Relaxed structures: Fm-3m NiSi2(110) on P-3m1 Mg3Nb6O11(11-20)

4 cells of NiSi2(110) on 1 of Mg3Nb6O11(11-20), with [1-10] along [0001]; the film is strained by −2.1% and −2.8% in the plane and +2.3% along its normal. The learned potential PET-MAD placed the film on the substrate, for up to three pairs of terminations. DFT then relaxed up to 6 Å on each side of the interface, with the rest of the substrate held and the rest of the film rigid, and the same atoms of each slab alone.

The interface (24 Mg, 48 Nb, 28 Ni, 88 O and 56 Si atoms), relaxed in r2SCAN+rVV10:
244
Lattice="7.4452 0 0 0 10.4464 0 0 0 51.2" pbc="T T F"
O 3.658 7.537 6.723
O 6.108 5.948 6.946
O 1.209 4.414 7.007
Nb 4.928 4.416 7.033
Nb 2.503 5.977 6.957
Nb 4.832 6.92 8.177
O 6.13 3.493 8.341
Nb 2.464 3.58 8.315
O 1.257 6.822 8.325
O 1.42 1.797 8.352
Mg 7.411 5.221 8.362
O 6.076 8.611 8.43
O 3.76 0.022 8.511
Mg 7.008 1.827 8.614
Mg 0.495 8.549 8.597
Nb 4.828 4.425 9.71
Nb 2.607 6.022 9.72
O 6.141 6.022 9.718
O 1.292 4.392 9.772
O 3.736 7.825 9.819
Nb 2.61 0.809 9.853
O 3.705 2.615 9.868
O 1.282 9.648 9.945
Nb 4.866 9.627 9.871
O 6.185 0.785 9.973
O 6.044 3.484 11.328
O 3.733 5.238 11.339
Mg 6.85 6.945 11.339
O 1.388 6.967 11.318
O 1.264 1.629 11.357
Nb 4.85 1.601 11.364
Mg 0.564 3.468 11.396
Nb 2.601 8.847 11.361
O 6.181 8.809 11.376
Mg 0.005 10.434 11.387
Nb 2.581 0.807 12.749
Nb 4.864 9.64 12.749
O 6.161 0.816 12.764
O 1.284 9.631 12.764
O 3.723 2.612 12.859
O 3.723 7.835 12.859
O 1.284 4.408 12.954
Nb 4.864 4.416 12.969
Nb 2.581 6.03 12.969
O 6.161 6.039 12.954
O 3.723 0 14.367
O 1.393 1.741 14.367
Mg 6.878 1.741 14.367
Nb 2.581 3.61 14.367
O 6.161 3.592 14.367
Mg 0 5.223 14.367
Nb 4.864 6.837 14.367
O 1.284 6.854 14.367
Mg 0.567 8.705 14.367
O 6.053 8.705 14.367
O 1.284 4.408 15.779
Nb 4.864 4.416 15.764
Nb 2.581 6.03 15.764
O 6.161 6.039 15.779
O 3.723 2.612 15.875
O 3.723 7.835 15.875
Nb 2.581 0.807 15.985
O 6.161 0.816 15.97
O 1.284 9.631 15.97
Nb 4.864 9.64 15.985
Mg 0 0 17.382
O 1.284 1.631 17.382
Nb 4.864 1.614 17.382
Mg 0.567 3.482 17.382
O 6.053 3.482 17.382
O 3.723 5.223 17.382
O 1.393 6.964 17.382
Mg 6.878 6.964 17.382
Nb 2.581 8.833 17.382
O 6.161 8.815 17.382
Nb 2.581 0.807 18.78
O 6.161 0.816 18.795
O 1.284 9.631 18.795
Nb 4.864 9.64 18.78
O 3.723 2.612 18.89
O 3.723 7.835 18.89
O 1.284 4.408 18.985
Nb 4.864 4.416 19
Nb 2.581 6.03 19
O 6.161 6.039 18.985
O 3.723 0 20.398
O 1.393 1.741 20.398
Mg 6.878 1.741 20.398
Nb 2.581 3.61 20.398
O 6.161 3.592 20.398
Mg 0 5.223 20.398
Nb 4.864 6.837 20.398
O 1.284 6.854 20.398
Mg 0.567 8.705 20.398
O 6.053 8.705 20.398
O 1.284 4.408 21.811
Nb 4.864 4.416 21.796
Nb 2.581 6.03 21.796
O 6.161 6.039 21.811
O 3.723 2.612 21.906
O 3.723 7.835 21.906
Nb 2.581 0.807 22.016
O 6.161 0.816 22.001
O 1.284 9.631 22.001
Nb 4.864 9.64 22.016
Mg 0 0 23.414
O 1.284 1.631 23.414
Nb 4.864 1.614 23.414
Mg 0.567 3.482 23.414
O 6.053 3.482 23.414
O 3.723 5.223 23.414
O 1.393 6.964 23.414
Mg 6.878 6.964 23.414
Nb 2.581 8.833 23.414
O 6.161 8.815 23.414
Nb 2.581 0.807 24.811
O 6.161 0.816 24.826
O 1.284 9.631 24.826
Nb 4.864 9.64 24.811
O 3.723 2.612 24.921
O 3.723 7.835 24.921
O 1.284 4.408 25.017
Nb 4.864 4.416 25.032
Nb 2.581 6.03 25.032
O 6.161 6.039 25.017
O 1.398 1.739 26.407
Mg 6.867 1.763 26.418
Nb 2.581 3.616 26.414
O 6.175 3.605 26.385
Mg 7.44 5.224 26.439
O 1.263 6.845 26.388
Nb 4.861 6.843 26.418
Mg 0.552 8.672 26.405
O 6.024 8.708 26.441
O 3.734 10.405 26.415
O 3.728 2.584 27.859
O 1.273 4.397 27.867
Nb 4.881 4.405 27.91
Nb 2.549 6.034 27.904
O 6.157 6.054 27.874
O 3.702 7.833 27.917
Nb 2.603 0.79 27.965
O 6.13 0.767 27.961
O 1.322 9.627 27.958
Nb 4.843 9.593 28.078
O 6.098 3.369 29.211
O 3.746 5.275 29.225
Mg 7.427 0.024 29.31
O 1.291 1.631 29.313
O 1.33 7.061 29.278
Nb 4.868 1.667 29.392
Mg 0.54 3.421 29.408
Nb 2.49 8.759 29.442
O 6.172 8.807 29.416
Mg 6.861 6.984 29.486
O 1.242 9.689 30.616
Nb 2.522 0.807 30.726
O 6.141 0.893 30.708
O 3.655 2.643 30.755
Nb 4.992 9.67 30.916
Si 3.795 2.932 32.42
Si 0.062 5.391 32.692
Si 3.738 8.095 32.691
Ni 5.737 1.523 32.85
Si 0.139 2.95 32.809
Si 3.781 5.355 32.806
Ni 5.656 6.799 32.817
Ni 1.899 6.773 32.908
Si 0.054 8.183 32.857
Si 0.143 0.149 33.033
Si 3.817 0.242 33.041
Ni 1.942 1.573 33.076
Si 5.629 2.834 34.69
Si 1.939 5.486 34.741
Si 5.642 5.508 34.689
Si 5.663 8.014 34.743
Si 5.694 0.258 34.791
Si 1.949 2.881 34.849
Ni 0.051 4.182 34.833
Si 1.937 8.023 34.772
Si 1.93 0.246 34.882
Ni 3.807 4.198 34.93
Ni 3.801 9.353 34.876
Ni 0.08 9.336 34.987
Ni 5.657 1.54 36.747
Si 0.06 2.877 36.715
Si 3.804 2.873 36.749
Si 0.068 5.433 36.735
Si 0.07 0.217 36.804
Si 3.8 0.215 36.771
Ni 1.93 1.546 36.802
Si 3.804 5.439 36.782
Ni 1.939 6.75 36.776
Ni 5.659 6.756 36.763
Si 0.073 8.058 36.803
Si 3.8 8.072 36.751
Si 1.935 0.252 38.702
Si 5.658 0.252 38.702
Si 1.933 2.814 38.7
Si 5.656 2.814 38.7
Ni 0.073 4.145 38.701
Ni 3.795 4.145 38.701
Si 1.935 5.475 38.702
Si 5.658 5.475 38.702
Si 1.933 8.037 38.7
Si 5.656 8.037 38.7
Ni 0.073 9.368 38.701
Ni 3.795 9.368 38.701
Si 0.072 0.219 40.612
Si 3.795 0.219 40.612
Ni 1.933 1.534 40.615
Ni 5.656 1.534 40.615
Si 0.073 2.848 40.614
Si 3.796 2.848 40.614
Si 0.072 5.442 40.612
Si 3.795 5.442 40.612
Ni 1.933 6.757 40.615
Ni 5.656 6.757 40.615
Si 0.073 8.071 40.614
Si 3.796 8.071 40.614
Ni 0.073 4.147 42.447
Ni 3.796 4.147 42.447
Ni 0.073 9.371 42.447
Ni 3.796 9.371 42.447
Si 1.935 0.248 42.6
Si 5.658 0.248 42.6
Si 1.935 2.825 42.597
Si 5.658 2.825 42.597
Si 1.935 5.471 42.6
Si 5.658 5.471 42.6
Si 1.935 8.048 42.597
Si 5.658 8.048 42.597
Ni 1.937 1.538 44.426
Ni 5.659 1.538 44.426
Ni 1.937 6.762 44.426
Ni 5.659 6.762 44.426
Si 0.077 0.143 44.535
Si 3.799 0.143 44.535
Si 0.076 2.932 44.534
Si 3.799 2.932 44.534
Si 0.077 5.366 44.535
Si 3.799 5.366 44.535
Si 0.076 8.155 44.534
Si 3.799 8.155 44.534

The strained slab of Fm-3m NiSi2(110) alone (28 Ni and 56 Si atoms), relaxed in r2SCAN+rVV10:
84
Lattice="7.4452 0 0 0 10.4464 0 0 0 25.6" pbc="T T F"
Si 0.058 0.138 6.967
Si 3.781 0.138 6.967
Ni 1.919 1.532 7.043
Ni 5.642 1.533 7.042
Si 0.058 2.927 6.967
Si 3.78 2.927 6.967
Si 0.058 5.361 6.967
Si 3.781 5.361 6.967
Ni 1.919 6.756 7.043
Ni 5.642 6.756 7.042
Si 0.058 8.15 6.967
Si 3.78 8.15 6.967
Si 1.919 0.246 8.881
Si 5.642 0.247 8.881
Si 1.919 2.818 8.88
Si 5.642 2.819 8.88
Si 1.919 5.469 8.881
Si 5.642 5.47 8.88
Si 1.919 8.042 8.88
Si 5.642 8.042 8.88
Ni 0.058 4.144 9.026
Ni 3.78 4.144 9.026
Ni 0.058 9.367 9.026
Ni 3.78 9.367 9.026
Si 0.057 0.211 10.877
Si 3.78 0.211 10.877
Ni 1.918 1.532 10.862
Ni 5.641 1.532 10.862
Si 0.057 2.854 10.878
Si 3.78 2.854 10.878
Si 0.057 5.434 10.877
Si 3.78 5.434 10.877
Ni 1.918 6.756 10.862
Ni 5.641 6.756 10.862
Si 0.057 8.077 10.878
Si 3.78 8.077 10.877
Si 1.919 0.251 12.803
Si 5.642 0.251 12.803
Si 1.917 2.814 12.801
Si 5.64 2.814 12.801
Ni 0.056 4.144 12.802
Ni 3.779 4.144 12.802
Si 1.919 5.475 12.803
Si 5.642 5.475 12.803
Si 1.917 8.037 12.801
Si 5.64 8.037 12.801
Ni 0.056 9.368 12.802
Ni 3.779 9.368 12.802
Si 0.056 0.219 14.713
Si 3.779 0.219 14.713
Ni 1.917 1.534 14.716
Ni 5.64 1.534 14.716
Si 0.057 2.848 14.715
Si 3.78 2.848 14.715
Si 0.056 5.442 14.713
Si 3.779 5.442 14.713
Ni 1.917 6.757 14.716
Ni 5.64 6.757 14.716
Si 0.057 8.071 14.715
Si 3.78 8.071 14.715
Ni 0.057 4.147 16.548
Ni 3.78 4.147 16.548
Ni 0.057 9.37 16.548
Ni 3.78 9.37 16.548
Si 1.919 0.247 16.701
Si 5.642 0.247 16.701
Si 1.919 2.825 16.698
Si 5.642 2.825 16.698
Si 1.919 5.471 16.701
Si 5.642 5.471 16.701
Si 1.919 8.048 16.698
Si 5.642 8.048 16.698
Ni 1.921 1.538 18.527
Ni 5.643 1.538 18.527
Ni 1.921 6.761 18.527
Ni 5.643 6.761 18.527
Si 0.061 0.143 18.636
Si 3.783 0.143 18.636
Si 0.06 2.932 18.635
Si 3.783 2.932 18.635
Si 0.061 5.366 18.636
Si 3.783 5.366 18.636
Si 0.06 8.155 18.635
Si 3.783 8.155 18.635

The interface (24 Mg, 48 Nb, 28 Ni, 88 O and 56 Si atoms), relaxed in r2SCAN+rVV10:
244
Lattice="7.4452 0 0 0 10.4464 0 0 0 51.2" pbc="T T F"
O 3.36 2.787 6.672
O 1.519 9.88 6.705
O 5.851 6.064 6.894
Nb 2.561 0.895 7.1
Nb 4.476 4.547 7.105
O 1.063 1.83 8.083
O 6.064 3.672 8.106
Mg 0.649 8.715 8.072
Mg 7.358 5.335 8.188
O 1.22 6.824 8.202
O 3.892 0.141 8.265
O 6.133 8.717 8.323
Mg 6.628 1.854 8.35
Nb 5.04 6.979 8.417
Nb 2.539 3.366 8.504
Nb 2.537 6.091 9.423
O 1.142 4.41 9.514
O 3.629 7.898 9.636
Nb 4.819 4.478 9.714
O 6.176 6.076 9.731
Nb 2.508 0.838 9.812
Nb 4.882 9.645 9.819
O 1.285 9.654 9.812
O 6.153 0.839 9.885
O 3.724 2.655 9.912
O 6.056 3.477 11.248
O 1.466 6.941 11.188
Nb 2.594 8.85 11.245
Nb 4.865 1.597 11.323
O 1.283 1.658 11.25
Mg 0.563 3.521 11.262
O 3.673 5.275 11.252
Mg 6.956 7.014 11.317
O 6.172 8.821 11.267
Mg 0.002 10.436 11.264
Nb 2.581 0.807 12.662
O 6.161 0.816 12.677
O 1.284 9.631 12.677
Nb 4.864 9.64 12.662
O 3.723 2.612 12.772
O 3.723 7.835 12.772
O 1.284 4.408 12.867
Nb 4.864 4.416 12.882
Nb 2.581 6.03 12.882
O 6.161 6.039 12.867
O 3.723 0 14.28
O 1.393 1.741 14.28
Mg 6.878 1.741 14.28
Nb 2.581 3.61 14.28
O 6.161 3.592 14.28
Mg 0 5.223 14.28
Nb 4.864 6.837 14.28
O 1.284 6.854 14.28
Mg 0.567 8.705 14.28
O 6.053 8.705 14.28
O 1.284 4.408 15.692
Nb 4.864 4.416 15.677
Nb 2.581 6.03 15.677
O 6.161 6.039 15.692
O 3.723 2.612 15.788
O 3.723 7.835 15.788
Nb 2.581 0.807 15.898
O 6.161 0.816 15.883
O 1.284 9.631 15.883
Nb 4.864 9.64 15.898
Mg 0 0 17.296
O 1.284 1.631 17.296
Nb 4.864 1.614 17.296
Mg 0.567 3.482 17.296
O 6.053 3.482 17.296
O 3.723 5.223 17.296
O 1.393 6.964 17.296
Mg 6.878 6.964 17.296
Nb 2.581 8.833 17.296
O 6.161 8.815 17.296
Nb 2.581 0.807 18.693
O 6.161 0.816 18.708
O 1.284 9.631 18.708
Nb 4.864 9.64 18.693
O 3.723 2.612 18.803
O 3.723 7.835 18.803
O 1.284 4.408 18.899
Nb 4.864 4.416 18.914
Nb 2.581 6.03 18.914
O 6.161 6.039 18.899
O 3.723 0 20.311
O 1.393 1.741 20.311
Mg 6.878 1.741 20.311
Nb 2.581 3.61 20.311
O 6.161 3.592 20.311
Mg 0 5.223 20.311
Nb 4.864 6.837 20.311
O 1.284 6.854 20.311
Mg 0.567 8.705 20.311
O 6.053 8.705 20.311
O 1.284 4.408 21.724
Nb 4.864 4.416 21.709
Nb 2.581 6.03 21.709
O 6.161 6.039 21.724
O 3.723 2.612 21.819
O 3.723 7.835 21.819
Nb 2.581 0.807 21.929
O 6.161 0.816 21.914
O 1.284 9.631 21.914
Nb 4.864 9.64 21.929
Mg 0 0 23.327
O 1.284 1.631 23.327
Nb 4.864 1.614 23.327
Mg 0.567 3.482 23.327
O 6.053 3.482 23.327
O 3.723 5.223 23.327
O 1.393 6.964 23.327
Mg 6.878 6.964 23.327
Nb 2.581 8.833 23.327
O 6.161 8.815 23.327
Nb 2.581 0.807 24.724
O 6.161 0.816 24.739
O 1.284 9.631 24.739
Nb 4.864 9.64 24.724
O 3.723 2.612 24.834
O 3.723 7.835 24.834
O 1.284 4.408 24.93
Nb 4.864 4.416 24.945
Nb 2.581 6.03 24.945
O 6.161 6.039 24.93
Mg 6.916 1.743 26.344
Nb 2.578 3.604 26.328
O 6.173 3.585 26.306
Mg 7.439 5.228 26.343
Nb 4.865 6.835 26.332
O 1.275 6.863 26.335
O 6.034 8.704 26.348
O 3.676 10.437 26.349
O 1.441 1.704 26.367
Mg 0.553 8.723 26.357
O 1.28 4.397 27.719
Nb 4.887 4.41 27.749
Nb 2.559 6.003 27.734
O 3.669 2.622 27.839
O 6.165 6.066 27.796
O 3.687 7.812 27.797
O 6.117 0.765 27.901
Nb 4.79 9.613 27.957
Nb 2.488 0.829 28.107
O 1.172 9.579 28.056
O 6.062 3.364 29.142
O 1.143 1.579 29.24
Nb 4.908 1.667 29.165
Mg 0.551 3.414 29.308
O 3.817 5.168 29.254
Nb 2.495 8.688 29.309
Mg 6.83 7.04 29.425
O 6.087 8.864 29.446
Mg 7.391 0.014 29.54
O 1.364 6.794 29.512
O 3.818 7.636 30.599
O 1.639 4.258 30.67
Nb 4.508 9.59 30.74
O 5.774 0.954 30.799
Nb 2.863 5.969 30.764
Si 1.929 9.878 31.636
Si 1.704 3.841 32.308
Si 5.597 1.197 32.571
Si 5.495 6.341 32.879
Si 1.828 1.489 32.963
Si 5.462 3.567 32.982
Ni 3.617 5.004 32.999
Si 5.631 8.903 33.024
Ni 0.058 10.367 32.967
Ni 3.68 10.394 33.034
Ni 7.284 4.955 33.11
Si 1.657 6.375 33.055
Si 3.599 8.986 34.832
Si 7.44 8.973 34.804
Si 7.37 1.089 34.868
Si 3.627 3.715 34.863
Si 7.357 3.692 34.91
Si 3.652 6.281 34.864
Si 7.344 6.29 34.908
Si 3.641 1.084 34.953
Ni 1.789 7.585 34.995
Ni 5.506 7.651 34.962
Ni 1.775 2.38 35.092
Ni 5.496 2.393 35.079
Si 5.5 6.349 36.843
Si 1.791 8.898 36.838
Si 5.501 8.904 36.841
Si 1.784 1.076 36.886
Si 5.505 1.084 36.882
Si 1.79 3.702 36.88
Si 5.51 3.682 36.888
Ni 3.661 5.015 36.896
Ni 7.358 5.017 36.903
Si 1.788 6.327 36.861
Ni 3.648 10.207 36.927
Ni 7.363 10.205 36.881
Si 3.647 1.058 38.811
Si 7.37 1.058 38.811
Ni 1.786 2.388 38.812
Ni 5.509 2.388 38.812
Si 3.649 3.719 38.813
Si 7.371 3.719 38.813
Si 3.647 6.281 38.811
Si 7.37 6.281 38.811
Ni 1.786 7.612 38.812
Ni 5.509 7.612 38.812
Si 3.649 8.942 38.813
Si 7.371 8.942 38.813
Si 1.787 1.092 40.726
Si 5.509 1.092 40.726
Si 1.786 3.686 40.724
Si 5.509 3.686 40.724
Ni 3.647 5.001 40.726
Ni 7.37 5.001 40.726
Si 1.787 6.315 40.726
Si 5.509 6.315 40.726
Si 1.786 8.909 40.724
Si 5.509 8.909 40.724
Ni 3.647 10.224 40.726
Ni 7.37 10.224 40.726
Ni 1.787 2.391 42.559
Ni 5.51 2.391 42.559
Ni 1.787 7.614 42.559
Ni 5.51 7.614 42.559
Si 3.649 1.069 42.709
Si 7.372 1.069 42.709
Si 3.649 3.715 42.712
Si 7.371 3.715 42.712
Si 3.649 6.292 42.709
Si 7.372 6.292 42.709
Si 3.649 8.938 42.712
Si 7.371 8.938 42.712
Ni 3.65 5.005 44.537
Ni 7.373 5.005 44.537
Ni 3.65 10.229 44.537
Ni 7.373 10.229 44.537
Si 1.79 1.176 44.645
Si 5.513 1.176 44.645
Si 1.79 3.61 44.646
Si 5.513 3.61 44.646
Si 1.79 6.399 44.645
Si 5.513 6.399 44.645
Si 1.79 8.833 44.646
Si 5.513 8.833 44.646
